Relaxed crystal structures

NaZn4P3 (R-3m), relaxed in r2SCAN:
{"group": "R-3m", "cell": {"a": 3.993, "c": 32.058}, "sites": [["Na", "3a", 0, 0, 0], ["Zn", "6c", 0, 0, 0.1986], ["Zn", "6c", 0, 0, 0.4062], ["P", "3b", 0, 0, 0.5], ["P", "6c", 0, 0, 0.2722]]}

CuZnP (F-43m), relaxed in r2SCAN:
{"group": "F-43m", "cell": {"a": 5.628}, "sites": [["Zn", "4a", 0, 0, 0], ["Cu", "4b", 0.5, 0.5, 0.5], ["P", "4c", 0.25, 0.25, 0.25]]}

CuZn4P3 (Cm), relaxed in r2SCAN:
{"group": "Cm", "cell": {"a": 13.277, "b": 3.976, "c": 5.687, "beta": 115.55}, "sites": [["Cu", "2a", 0.167, 0, 0.417], ["Zn", "2a", 0.1485, 0, 0.8914], ["Zn", "2a", 0.4992, 0, 0.2228], ["Zn", "2a", 0.8294, 0, 0.5833], ["Zn", "2a", 0.825, 0, 0.0676], ["P", "2a", -0.0081, 0, -0.0115], ["P", "2a", 0.3233, 0, 0.3112], ["P", "2a", 0.659, 0, 0.6508]]}

HfZnP2 (P3m1), relaxed in r2SCAN:
{"group": "P3m1", "cell": {"a": 3.773, "c": 6.307}, "sites": [["Hf", "1a", 0, 0, 0], ["Zn", "1b", "1/3", "2/3", 0.5838], ["P", "1b", "1/3", "2/3", 0.2193], ["P", "1c", "2/3", "1/3", 0.7446]]}

CuZnP (P63mc), relaxed in r2SCAN:
{"group": "P6_3mc", "cell": {"a": 3.987, "c": 6.954}, "sites": [["Zn", "2b", "1/3", "2/3", 0], ["P", "2b", "1/3", "2/3", 0.3353], ["Cu", "2a", 0, 0, 0.3524]]}

PtZn3P2 (P-4m2), relaxed in r2SCAN:
{"group": "P-4m2", "cell": {"a": 3.978, "c": 6.04}, "sites": [["Pt", "1a", 0, 0, 0], ["Zn", "1b", 0.5, 0.5, 0], ["Zn", "1c", 0.5, 0.5, 0.5], ["Zn", "1d", 0, 0, 0.5], ["P", "2g", 0, 0.5, 0.2593]]}

ScZn3P3 (R3m), relaxed in r2SCAN:
{"group": "R3m", "cell": {"a": 3.9, "c": 28.992}, "sites": [["Sc", "3a", 0, 0, 0], ["Zn", "3a", 0, 0, 0.1749], ["Zn", "3a", 0, 0, 0.4172], ["Zn", "3a", 0, 0, 0.5816], ["P", "3a", 0, 0, 0.4985], ["P", "3a", 0, 0, 0.2795], ["P", "3a", 0, 0, 0.7186]]}

ThZnP2 (P3m1), relaxed in r2SCAN:
{"group": "P3m1", "cell": {"a": 4.141, "c": 6.438}, "sites": [["Th", "1a", 0, 0, 0], ["Zn", "1b", "1/3", "2/3", 0.5894], ["P", "1b", "1/3", "2/3", 0.2289], ["P", "1c", "2/3", "1/3", 0.7261]]}

YZn3P3 (R3m), relaxed in r2SCAN:
{"group": "R3m", "cell": {"a": 3.969, "c": 29.641}, "sites": [["Y", "3a", 0, 0, 0], ["Zn", "3a", 0, 0, 0.1718], ["Zn", "3a", 0, 0, 0.4188], ["Zn", "3a", 0, 0, 0.5801], ["P", "3a", 0, 0, 0.4989], ["P", "3a", 0, 0, 0.2759], ["P", "3a", 0, 0, 0.7227]]}
